Relaxed structures: amorphous SiO2/HfO2 with an oxide layer of 75% Zr and 25% W

Each slab has the added oxide between SiO2 below and HfO2 above. Learned potentials melted, quenched and relaxed it. DFT then relaxed only its middle, for up to 12 steps.

A slab (Hf24O114Si24W2Zr6), relaxed in r2SCAN:
170
Lattice="10.5 0 0 0 10.5 0 0 0 30" pbc="T T F"
O 2.996 5.014 5.24
O 5.366 3.873 5.641
O 5.246 6.572 5.581
Si 4.455 5.193 5.943
O 0.257 4.085 6.205
O 7.318 8.254 6.176
Si 1.819 4.564 6.308
O 7.016 1.911 6.38
O 10.146 8.079 6.529
Si 5.887 7.631 6.666
O 3.101 0.407 6.761
O 2.465 3.141 6.829
Si 5.922 2.995 6.901
O 4.772 8.794 6.918
O 1.563 6.036 6.971
Si 8.675 8.676 7.013
O 8.685 10.321 7.062
O 2.119 8.527 7.347
Si 8.118 1.306 7.414
Si 0.922 7.451 7.41
Si 3.167 1.871 7.509
O 9.255 2.443 7.525
Si 3.418 9.474 7.494
O 4.248 5.209 7.601
O 4.739 2.2 7.657
Si 10.026 3.853 7.658
O 6.521 4.073 7.992
O 6.17 6.789 8.039
O 9.201 5.213 8.058
O 8.483 7.932 8.439
Si 5.619 5.339 8.511
O 7.323 1.287 8.828
O 0.644 3.569 8.812
O 0.328 7.123 8.904
O 2.486 1.594 8.965
Si 9.276 6.598 8.957
O 3.622 9.763 9.097
Si 3.445 0.602 9.922
O 5.182 5.404 10.031
O 4.981 1.008 10.117
Si 6.555 1.302 10.278
Si 0.855 3.808 10.398
O 1.694 5.166 10.625
O 9.031 6.589 10.562
O 6.42 2.812 10.96
O 9.898 3.959 11.113
O 7.267 0.283 11.3
O 1.506 2.663 11.314
O 9.817 9.246 11.266
O 2.728 0.417 11.357
Si 4.93 5.991 11.505
Si 9.728 7.689 11.566
O 3.467 6.673 11.705
O 6.143 7.016 11.839
Si 1.955 6.074 11.945
O 0.675 7.107 12.122
Si 2.521 1.783 12.211
O 3.938 2.546 12.195
Si 5.433 3.148 12.216
O 9.441 1.671 12.396
Si 9.552 3.242 12.513
O 5.18 4.728 12.472
Zr 8.723 10.371 12.644
O 8.529 7.816 12.767
O 8.281 4.112 13.096
Si 7.058 7.215 13.133
O 2.035 5.185 13.296
O 6.133 2.559 13.51
O 1.957 1.54 13.697
O 10.413 3.579 13.885
O 7.384 5.989 14.196
O 6.276 8.103 14.234
O 10.119 9.704 14.22
O 7.51 0.436 14.269
O 9.975 6.073 14.616
Si 6.891 1.827 14.69
O 2.026 8.904 14.748
W 8.842 4.683 14.825
Zr 1.45 4.472 15.035
Zr 0.261 8.155 15.181
Hf 1.744 0.263 15.256
O 8.096 2.816 15.353
O 3.552 0.583 15.921
O 1.73 6.312 15.897
Hf 6.762 7.176 15.902
O 5.878 2.105 15.965
O 3.208 4.048 16.134
O 10.236 4.107 16.288
O 7.741 5.114 16.327
O 8.784 7.997 16.323
O 1.528 2.105 16.842
O 0.724 9.673 16.797
O 6.552 8.921 16.92
Zr 3.871 2.14 16.951
O 5.238 6.429 17.012
Zr 3.204 5.947 17.171
Zr 7.19 3.234 17.272
Si 8.038 8.905 17.492
Hf 0.297 3.029 18.113
O 8.794 10.208 18.064
O 5.598 2.321 18.261
O 8.724 2.404 18.27
O 1.501 5.007 18.427
O 3.15 7.422 18.535
O 0.162 7.613 18.532
O 6.851 4.715 18.712
Hf 0.195 9.706 18.669
O 3.465 1.24 18.832
O 4.099 4.783 18.761
O 7.987 7.884 18.799
O 9.601 4.738 18.931
Hf 5.549 6.244 19.175
O 0.295 1.137 19.271
W 0.254 6.117 19.457
O 5.438 8.25 19.722
O 1.604 3.044 19.947
Hf 5.373 1.441 20.012
O 1.79 9.608 19.983
Hf 8.591 1.234 20.138
O 6.849 0.017 20.157
Hf 2.893 4.545 20.313
Hf 3.442 8.315 20.261
Hf 2.261 1.116 20.359
Hf 8.027 4.499 20.353
O 6.973 2.647 20.465
Hf 7.326 8.485 20.522
O 1.599 6.236 20.656
O 6.925 6.323 20.677
O 9.305 9.834 20.728
O 4.157 6.335 20.827
O 9.501 6.304 20.805
O 4.127 10.246 20.845
O 4.078 2.85 20.873
O 9.432 2.954 20.885
O 2.935 1.19 22.468
O 8.186 1.191 22.457
O 2.937 4.669 22.466
O 8.187 4.668 22.458
O 2.949 8.179 22.462
O 8.2 8.179 22.453
O 0.216 1.181 22.663
O 5.464 1.181 22.662
O 0.217 4.674 22.664
O 5.465 4.674 22.662
O 0.227 8.178 22.654
O 5.475 8.178 22.65
Hf 9.6 2.927 22.947
Hf 4.36 6.427 22.944
Hf 9.613 6.425 22.94
Hf 4.36 9.928 22.946
Hf 9.612 9.928 22.938
Hf 4.348 2.928 22.953
Hf 6.943 1.18 24.046
Hf 6.943 4.674 24.046
Hf 1.698 8.176 24.047
Hf 6.95 8.177 24.038
Hf 1.69 1.179 24.054
Hf 1.692 4.674 24.053
O 2.986 2.93 24.435
O 8.237 2.929 24.426
O 2.994 6.426 24.417
O 8.245 6.426 24.409
O 2.994 9.93 24.418
O 8.245 9.931 24.407
O 0.542 2.927 24.476
O 5.795 2.929 24.475
O 0.553 6.43 24.471
O 5.805 6.432 24.467
O 0.552 9.924 24.47
O 5.806 9.925 24.468

A slab (Hf24O114Si24W2Zr6), relaxed in r2SCAN:
170
Lattice="10.5 0 0 0 10.5 0 0 0 30" pbc="T T F"
O 10.183 8.895 5.401
O 0.717 1.18 5.624
O 10.373 3.712 5.75
O 9.416 6.224 5.672
O 7.665 4.291 6.021
O 4.187 0.811 6.119
Si 0.645 10.102 6.096
O 5.076 3.48 6.164
Si 9.2 7.764 6.167
O 7.568 8.087 6.22
O 2.51 2.918 6.301
Si 9.216 4.729 6.325
O 2.205 9.547 6.252
Si 0.905 2.618 6.426
O 4.89 8.663 6.574
Si 3.995 2.358 6.693
O 5.842 6.102 6.731
Si 6.223 4.49 6.769
Si 3.746 9.859 6.792
Si 6.169 7.696 7.029
O 10.27 10.38 7.429
O 9.73 7.758 7.701
O 0.59 2.769 8.046
O 9.373 4.705 7.956
O 4.166 2.169 8.313
O 6.368 3.982 8.297
Si 9.988 9.17 8.443
O 3.679 10.112 8.412
O 6.127 0.39 8.594
O 6.428 7.874 8.653
Si 10.389 3.931 8.968
Si 4.596 0.791 9.075
O 0.977 9.071 9.063
O 8.571 9.499 9.12
Si 7.398 4.252 9.659
Si 7.187 10.072 9.726
O 8.974 3.619 9.876
O 1.011 4.598 9.906
O 7.279 5.873 10.051
Si 6.375 7.269 10.133
O 4.449 0.812 10.642
O 7.62 0.823 10.649
O 1.425 7.082 10.581
O 4.916 6.797 10.684
Si 1.098 8.652 10.66
O 6.707 8.796 10.748
O 6.711 3.342 10.841
Si 1.319 5.598 11.165
O 10.153 8.911 11.379
Si 7.312 2.057 11.636
O 2.211 9.366 11.599
O 2.832 5.33 11.784
Si 4.165 6.292 12.04
Si 4.635 1.037 12.203
O 0.082 5.482 12.19
O 3.627 2.319 12.495
O 6.098 1.519 12.621
O 8.522 2.243 12.684
O 5.236 5.409 12.873
O 7.957 5.697 12.938
O 3.688 7.597 12.862
Si 9.62 9.037 12.924
Si 3.057 9.08 12.984
O 4.212 10.234 13.014
O 8.165 9.679 13.206
Si 9.523 5.957 13.344
O 9.781 7.553 13.566
O 10.484 10.261 13.64
Si 6.583 5.45 13.813
W 2.891 2.962 14.048
O 1.323 3.674 13.951
Zr 8.63 0.915 14.15
O 2.261 9.237 14.37
O 6.668 4.053 14.619
O 9.816 5.117 14.688
O 6.42 6.722 14.813
O 2.556 1.47 14.962
O 10.241 1.744 15.266
O 3.842 3.691 15.352
Hf 1.01 10.344 15.456
O 7.435 1.524 15.598
O 3.486 7.106 15.807
Zr 10.249 3.647 15.887
O 9.857 9.39 16.023
Zr 6.611 3.118 16.391
O 8.65 6.934 16.604
Zr 6.613 6.926 16.732
O 1.491 3.942 16.915
O 8.505 3.922 16.953
O 5.711 5.062 16.953
Si 9.082 8.42 17.034
O 4.592 9.444 16.987
O 4.968 1.875 17.132
Zr 3.034 2.391 17.058
O 1.558 0.957 17.178
W 3.45 8 17.247
O 1.846 8.97 17.244
O 7.609 9.056 17.437
O 4.983 7.169 18.12
O 9.817 8.567 18.506
O 2.641 6.629 18.577
Hf 5.074 0.081 18.651
O 3.416 3.876 18.652
O 6.905 1.044 18.787
O 10.284 3.426 18.755
O 6.678 3.661 18.758
O 10.221 5.954 18.833
O 7.112 6.214 18.823
O 3.24 1.219 18.871
Zr 1.403 4.775 18.915
Hf 5.148 5.064 18.893
Hf 8.581 4.655 18.954
Hf 1.58 10.31 18.98
O 10.138 0.597 19.067
Hf 8.309 10.064 19.249
O 3.511 9.218 19.361
O 6.259 9.217 19.683
Hf 10.16 7.403 20.278
O 1.256 8.69 20.311
Hf 10.252 2.169 20.361
Hf 6.733 2.338 20.384
Hf 6.824 7.464 20.405
Hf 2.976 7.557 20.382
Hf 3.373 2.502 20.466
O 8.515 3.401 20.535
O 1.557 3.461 20.479
O 5.041 3.648 20.615
O 4.997 1.029 20.73
O 4.922 6.445 20.673
O 8.529 8.637 20.66
O 1.535 0.936 20.802
O 8.512 6.106 20.847
O 1.471 6.157 20.813
O 8.404 0.919 20.881
O 3.226 2.09 22.485
O 6.725 2.087 22.485
O 10.232 2.092 22.486
O 3.225 7.339 22.483
O 6.729 7.336 22.481
O 10.236 7.342 22.484
O 3.223 4.812 22.681
O 6.725 4.809 22.678
O 10.226 4.812 22.678
O 3.227 10.062 22.684
O 6.726 10.06 22.678
O 10.228 10.062 22.683
Hf 1.477 0.677 22.971
Hf 4.976 0.676 22.97
Hf 8.476 0.674 22.97
Hf 1.475 5.929 22.967
Hf 4.973 5.924 22.963
Hf 8.475 5.924 22.965
Hf 3.222 3.339 24.07
Hf 6.723 3.338 24.07
Hf 10.226 3.341 24.07
Hf 3.227 8.588 24.07
Hf 6.726 8.586 24.068
Hf 10.229 8.59 24.072
O 1.476 2.048 24.443
O 4.974 2.043 24.443
O 8.472 2.043 24.441
O 1.476 7.296 24.444
O 4.977 7.291 24.437
O 8.477 7.293 24.437
O 1.472 4.49 24.497
O 4.974 4.484 24.491
O 8.474 4.485 24.492
O 1.478 9.738 24.5
O 4.978 9.733 24.495
O 8.474 9.734 24.496

A slab (Hf24O114Si24W2Zr6), relaxed in r2SCAN:
170
Lattice="10.5 0 0 0 10.5 0 0 0 30" pbc="T T F"
O 1.71 0.561 5.414
O 2.025 3.406 5.541
O 2.77 6.049 5.803
O 9.518 6.581 5.793
O 8.828 3.955 5.852
O 4.935 7.755 5.917
O 2.35 8.626 5.921
O 10.242 9.147 5.887
Si 1.447 2 6.135
O 10.325 1.927 6.257
Si 1.227 9.735 6.257
O 7.623 1.511 6.362
Si 3.375 7.465 6.372
Si 2.111 4.739 6.517
O 7.717 8.217 6.468
Si 8.882 2.516 6.629
Si 9.522 5.212 6.636
Si 9.323 7.994 6.576
Si 6.15 8.318 6.888
O 0.576 4.932 7.016
O 5.924 9.937 6.98
Si 6.875 0.625 7.528
O 2.175 1.933 7.592
O 3.033 4.495 7.813
O 1.116 10.161 7.846
O 8.635 5.38 8.004
O 3.365 7.484 7.997
O 9.944 7.774 8.082
O 8.842 2.826 8.227
O 5.944 7.46 8.268
O 8.086 10.448 8.373
O 5.98 1.523 8.521
Si 1.67 0.915 8.744
Si 8.258 4.146 8.979
Si 4.543 7.228 9.087
O 6.67 3.954 9.202
Si 3.383 4.379 9.362
O 2.912 0.3 9.535
Si 5.814 2.678 9.64
O 4.272 3.073 9.641
Si 10.064 7.965 9.732
O 0.801 1.769 9.83
O 4.263 5.711 9.756
Si 8.285 10.254 9.97
O 9.68 9.494 10.116
O 2.091 4.102 10.29
O 8.995 4.149 10.391
O 4.511 8.058 10.424
O 8.983 7.003 10.464
O 1.01 7.775 10.477
O 8.373 1.217 10.654
O 7.045 9.455 10.675
Si 1.44 2.757 10.965
Si 3.239 0.311 11.102
O 4.839 0.276 11.141
O 6.187 2.485 11.236
O 2.711 1.862 11.625
O 6.716 6.307 11.679
O 2.567 9.561 11.819
Si 7.516 1.765 11.915
Si 9.375 3.96 11.947
Si 8.28 6.651 11.893
Si 6.018 9.918 11.867
O 0.393 3.391 12.008
Zr 4.816 6.809 12.012
Si 1.645 8.198 11.959
O 2.648 6.991 12.433
O 9.111 5.41 12.589
O 6.937 0.495 12.732
O 8.408 2.861 12.672
O 0.402 0.767 12.76
O 4.298 5.012 12.806
O 5.352 8.765 12.796
O 8.38 7.889 12.913
O 0.588 8.568 13.1
Zr 4.247 2.787 13.18
O 4.334 0.901 13.71
O 6.062 3.107 14.227
W 0.463 10.312 14.171
O 2.897 3.453 14.268
Zr 2.755 5.553 14.272
Si 8.332 8.308 14.471
Zr 4.164 9.56 14.597
O 9.245 9.641 14.618
O 2.157 9.943 14.689
O 0.878 5.396 14.817
O 3.682 7.473 14.932
O 6.821 8.35 15.025
O 0.239 1.185 15.454
O 8.955 7.147 15.496
W 6.671 3.455 15.878
O 6.971 5.202 15.987
O 8.145 2.552 16.249
O 3.527 5.197 16.178
Hf 10.455 6.21 16.387
O 4.677 10.031 16.384
O 1.444 7.376 16.655
Hf 7.061 7.266 16.793
Hf 10.442 2.446 16.939
O 5.298 3.098 16.976
Hf 3.347 7.098 17.018
O 9.795 4.374 17.148
O 5.269 7.718 17.357
O 1.778 2.962 17.597
O 7.996 8.803 17.574
Hf 3.512 3.892 17.785
O 9.795 1.299 18.428
Zr 4.851 9.692 18.385
O 10.004 6.552 18.517
O 7.232 6.217 18.601
O 3.487 0.542 18.728
O 3.324 5.709 18.662
O 3.148 8.337 18.679
O 6.656 0.416 18.879
Hf 8.633 9.957 18.976
Zr 8.842 4.867 19.052
O 7.484 3.391 19.313
O 4.3 3.177 19.519
O 10.464 9.302 19.497
O 10.33 3.777 19.927
O 5.266 8.459 20.05
Hf 6.674 1.877 20.223
Hf 3.436 7.086 20.212
Hf 3.358 1.658 20.278
Hf 10.211 7.542 20.273
Hf 10.243 1.942 20.355
Hf 6.734 7.154 20.352
O 8.217 8.559 20.359
O 8.456 0.98 20.767
O 1.465 1.121 20.811
O 8.613 6.01 20.823
O 1.519 6.643 20.768
O 5.023 0.865 20.923
O 5.058 6.028 20.881
O 3.254 2.097 22.487
O 6.754 2.104 22.492
O 10.248 2.101 22.481
O 3.263 7.345 22.482
O 10.253 7.347 22.477
O 6.769 7.352 22.486
O 3.259 4.818 22.683
O 6.758 4.824 22.689
O 10.258 4.818 22.679
O 3.261 10.07 22.674
O 6.759 10.074 22.682
O 10.256 10.073 22.671
Hf 1.507 0.685 22.96
Hf 5.009 0.688 22.973
Hf 8.507 0.692 22.966
Hf 1.508 5.931 22.964
Hf 5.009 5.936 22.971
Hf 8.511 5.94 22.968
Hf 3.255 3.347 24.075
Hf 10.254 3.348 24.071
Hf 6.756 3.354 24.079
Hf 3.26 8.599 24.065
Hf 6.764 8.602 24.071
Hf 10.259 8.601 24.061
O 1.499 2.051 24.436
O 5.002 2.054 24.449
O 8.507 2.059 24.444
O 1.508 7.304 24.43
O 5.014 7.305 24.441
O 8.519 7.308 24.443
O 1.506 4.495 24.498
O 5.003 4.497 24.503
O 8.508 4.502 24.5
O 1.51 9.745 24.486
O 5.009 9.745 24.495
O 8.512 9.752 24.493

A slab (Hf24O114Si24W2Zr6), relaxed in r2SCAN:
170
Lattice="10.5 0 0 0 10.5 0 0 0 30" pbc="T T F"
O 8.546 9.016 5.402
O 9.991 1.163 5.599
O 8.214 6.169 5.632
O 1.482 3.083 6.027
O 9.409 3.753 6.045
O 6.736 4.058 6.228
Si 7.879 7.685 6.165
Si 9.007 10.452 6.154
O 2.165 5.665 6.311
O 6.249 7.796 6.321
O 7.59 0.715 6.37
Si 10.462 2.546 6.388
Si 8.198 4.75 6.474
O 4.088 3.887 6.648
O 3.49 7.952 6.614
Si 2.477 4.132 6.795
O 5.176 10.099 6.837
Si 4.969 8.501 7.059
Si 2.273 7.023 7.209
Si 5.566 3.624 7.276
O 0.841 7.789 7.258
Si 6.334 0.602 7.389
O 9.816 9.944 7.479
O 5.664 2.043 7.589
O 8.616 7.689 7.603
O 10.492 2.224 7.971
Si 10.016 8.405 7.979
O 8.33 4.993 8.091
O 2.137 4.033 8.38
O 4.992 8.235 8.648
O 5.89 4.426 8.675
O 2.608 6.528 8.734
O 6.987 0.029 8.754
Si 10.496 1.502 9.413
Si 7.31 4.896 9.355
Si 2.405 5.13 9.546
O 0.062 8.431 9.481
O 1.084 0.351 9.671
O 2.718 9.005 9.684
O 9.085 0.913 9.907
O 7.258 6.349 10.126
Si 4.173 8.442 10.062
O 8.12 8.826 10.085
Si 7.86 10.413 10.071
Si 1.224 9.323 10.174
O 0.358 2.684 10.396
O 7.808 3.886 10.506
O 1.114 5.147 10.537
O 3.589 4.801 10.608
Si 7.892 7.542 11.034
O 4.912 9.565 10.981
O 4.022 7.223 11.095
Si 0.664 3.854 11.396
O 7.125 0.228 11.473
O 9.346 7.227 11.652
O 0.992 8.973 11.735
Si 3.853 5.816 11.89
Si 8.246 4.107 12.053
Si 6.081 9.639 12.085
O 9.847 4.253 12.208
O 6.831 8.13 12.205
O 1.651 3.198 12.538
Si 10.335 8.162 12.566
O 5.194 5.489 12.684
O 7.739 2.767 12.825
O 7.763 5.398 12.844
O 2.683 5.794 13.021
O 9.384 9.281 13.247
O 10.094 1.86 13.637
O 5.73 10.128 13.572
O 0.476 7.221 13.687
Si 0.966 2.667 13.902
Si 8.584 2.197 14.072
Zr 6.426 5.945 14.158
O 7.856 0.875 14.642
O 1.841 1.443 14.591
Zr 1.576 5.934 14.675
Hf 8.199 9.234 14.781
O 0.855 3.883 14.949
O 4.992 7.353 14.937
O 7.832 7.299 15.2
Zr 5.853 0.804 15.294
O 8.567 3.272 15.264
O 5.861 4.463 15.342
O 3.903 0.302 15.72
O 2.366 7.591 15.767
O 10.338 5.923 15.992
O 3.261 5.357 16.114
O 6.581 9.764 16.158
W 2.328 0.911 16.261
O 9.391 9.205 16.285
W 4.016 7.219 16.398
Zr 9.61 4.133 16.675
O 1.598 9.807 16.699
O 5.771 2.103 16.888
O 3.016 2.54 16.87
Zr 4.74 4.066 16.899
Hf 9.256 7.313 16.948
O 0.527 1.666 17.173
O 4.529 8.71 17.309
O 5.219 6.121 17.502
O 8.369 5.471 17.649
O 0.741 4.245 17.929
Hf 6.394 9.309 18.142
O 7.755 7.829 18.239
O 8.598 2.932 18.291
O 0.373 7.432 18.291
O 7.783 0.347 18.433
O 2.646 0.64 18.539
Hf 9.67 0.999 18.536
O 2.875 7.308 18.627
Hf 1.648 9.083 18.582
Zr 1.785 2.651 18.715
O 5.899 4.024 18.717
O 3.141 4.26 18.738
Hf 6.65 2.059 18.974
Hf 1.43 5.793 19.023
Hf 6.789 6.122 18.991
O 5.418 0.247 19.154
O 0.103 9.967 19.293
O 5.782 8.036 19.644
O 0.078 2.278 19.812
Hf 3.832 0.664 20.244
Hf 9.178 3.891 20.239
O 0.15 5.214 20.317
Hf 4.029 7.393 20.305
O 5.156 2.265 20.415
Hf 4.32 4.084 20.351
O 7.872 5.434 20.517
O 5.282 5.794 20.473
O 2.894 9.242 20.481
O 2.67 2.344 20.613
O 7.796 2.351 20.661
O 2.719 5.771 20.721
O 3.813 0.47 22.343
O 3.812 3.974 22.344
O 3.814 7.473 22.343
O 9.066 0.473 22.351
O 9.062 3.976 22.351
O 9.065 7.472 22.35
O 1.286 0.478 22.542
O 6.538 0.48 22.542
O 1.284 3.977 22.54
O 6.537 3.979 22.543
O 1.287 7.477 22.541
O 6.538 7.479 22.544
Hf 2.4 2.228 22.827
Hf 7.652 2.228 22.834
Hf 2.401 5.727 22.828
Hf 7.653 5.728 22.836
Hf 2.402 9.227 22.828
Hf 7.653 9.228 22.835
Hf 5.065 0.476 23.928
Hf 10.318 0.477 23.934
Hf 5.065 3.977 23.928
Hf 10.318 3.977 23.933
Hf 5.065 7.477 23.929
Hf 10.317 7.476 23.933
O 3.77 2.225 24.298
O 9.022 2.229 24.307
O 3.772 5.729 24.299
O 9.023 5.729 24.31
O 3.772 9.225 24.301
O 9.024 9.225 24.308
O 0.963 2.228 24.355
O 6.211 2.228 24.356
O 0.965 5.726 24.354
O 6.212 5.727 24.356
O 0.964 9.228 24.354
O 6.212 9.23 24.355

A slab (Hf24O114Si24W2Zr6), relaxed in r2SCAN:
170
Lattice="10.5 0 0 0 10.5 0 0 0 30" pbc="T T F"
O 1.194 2.421 5.418
O 9.444 0.815 5.777
O 3.773 2.955 5.843
O 1.853 4.984 5.801
O 1.628 7.661 5.896
Si 2.246 3.444 6.136
O 3.962 6.274 6.122
O 5.391 8.342 6.052
O 7.312 9.922 6.077
O 5.031 0.62 6.192
Si 0.433 1.247 6.24
O 1.341 10.381 6.197
O 9.752 8.802 6.366
Si 2.404 6.354 6.491
O 6.418 5.698 6.623
Si 0.856 8.887 6.634
Si 8.786 10.09 6.629
Si 5.823 9.786 6.665
Si 4.861 2.137 6.75
O 6.269 3.005 6.762
Si 5.295 6.881 6.765
Si 6.443 4.4 7.615
O 0.125 1.775 7.743
O 2.088 3.343 7.734
O 2.34 6.485 8.12
O 1.108 8.76 8.232
O 8.699 10.322 8.245
O 4.353 1.982 8.301
O 5.719 9.681 8.294
O 5.27 7.155 8.367
O 5.158 4.375 8.611
O 7.704 4.504 8.646
Si 0.986 2.712 8.723
Si 1.553 7.498 9.133
Si 5.941 8.342 9.223
O 7.61 8.294 9.343
Si 4.337 3.177 9.408
O 0.121 3.906 9.37
Si 8.977 4.207 9.709
Si 8.247 9.771 9.69
O 1.096 1.588 9.935
O 2.826 3.633 9.94
O 0.161 7.356 9.943
O 2.719 8.14 10.146
O 9.641 10 10.484
O 9.165 5.51 10.622
O 7.009 10.475 10.567
O 4.904 2.596 10.833
O 8.772 3.003 10.802
O 5.558 8.334 10.779
Si 0.369 0.477 10.91
O 1.59 5.722 10.956
Si 0.013 6.269 11.113
Si 2.146 4.262 11.278
Si 2.892 9.168 11.411
O 1.578 10.099 11.433
O 4.212 10.197 11.406
Si 5.807 9.793 11.493
O 5.793 5.912 11.839
O 0.821 3.601 11.961
Si 9.818 2.842 12.074
O 10.223 1.3 12.167
Si 4.366 2.802 12.366
O 3.364 4.145 12.356
O 10.319 6.466 12.686
O 2.801 8.411 12.846
O 6.386 9.906 13.002
O 3.589 1.689 13.214
O 5.662 3.358 13.19
O 9.314 3.55 13.416
W 5.736 5.212 13.39
Zr 0.005 5.036 14.077
O 8.91 9.973 14.079
O 7.276 5.45 14.197
Si 7.34 9.56 14.287
O 4.458 5.932 14.473
O 1.148 0.127 14.555
O 7.182 7.984 14.563
Zr 2.171 8.524 14.706
O 1.516 3.689 14.819
O 1.614 6.465 14.842
Zr 2.49 1.882 14.906
Si 10.164 10.117 15.137
O 3.895 9.116 15.43
O 0.17 8.604 15.55
O 3.998 3.27 15.56
O 9.493 5.808 15.557
Hf 2.941 5.077 15.681
O 6.789 10.256 15.676
Hf 7.592 6.662 15.981
O 9.615 0.592 16.308
O 2.786 1.064 16.669
Zr 5.32 9.324 16.77
O 6.981 4.922 16.889
Hf 0.233 6.805 16.908
O 6.659 2.108 17.011
O 2.191 7.887 17.044
Hf 5.369 3.585 17.104
O 1.597 5.272 17.172
O 8.805 7.675 17.245
O 4.093 5.213 17.346
O 6.25 7.699 17.26
Hf 8.141 0.958 17.593
O 9.828 5.309 18.265
O 3.881 2.845 18.366
O 6.481 10.147 18.394
Hf 2.389 1.271 18.593
Hf 8.02 4.465 18.636
O 3.986 9.242 18.641
O 1.376 10.007 18.611
O 8.956 2.509 18.687
O 1.365 2.97 18.678
O 0.516 7.483 18.823
W 2.382 8.206 18.837
Hf 2.688 4.65 18.894
O 8.943 10.117 18.945
Hf 7.738 8.315 18.98
O 6.177 3.779 19.142
O 3.084 6.681 19.348
O 7.822 6.343 19.444
O 3.748 0.987 20.106
Hf 10.428 3.07 20.125
Zr 9.838 6.258 20.217
Hf 0.02 9.775 20.152
Hf 5.339 10.11 20.173
Zr 4.874 2.788 20.257
O 0.783 1.209 20.533
O 3.724 4.323 20.536
O 1.046 4.804 20.48
O 9.226 8.196 20.508
O 8.916 4.394 20.559
O 1.682 8.542 20.645
O 6.446 8.494 20.557
O 6.376 1.233 20.662
O 0.069 2.983 22.294
O 5.319 2.981 22.295
O 0.068 6.484 22.292
O 5.318 6.484 22.294
O 0.068 9.985 22.292
O 5.318 9.982 22.293
O 2.597 2.975 22.49
O 7.847 2.977 22.49
O 2.597 6.474 22.489
O 7.847 6.475 22.491
O 2.596 9.976 22.489
O 7.846 9.976 22.489
Hf 1.483 1.226 22.778
Hf 6.733 1.225 22.777
Hf 1.484 4.726 22.777
Hf 6.734 4.727 22.779
Hf 1.484 8.226 22.776
Hf 6.734 8.226 22.778
Hf 4.069 2.975 23.88
Hf 9.32 2.976 23.879
Hf 4.069 6.475 23.879
Hf 9.32 6.476 23.878
Hf 4.07 9.974 23.877
Hf 9.32 9.976 23.878
O 5.365 1.227 24.25
O 0.115 4.731 24.248
O 0.115 8.231 24.248
O 0.115 1.23 24.251
O 2.924 1.225 24.304
O 8.175 1.226 24.302
O 2.924 4.724 24.304
O 5.364 4.73 24.25
O 8.174 4.726 24.306
O 2.924 8.224 24.302
O 5.365 8.23 24.251
O 8.175 8.226 24.303
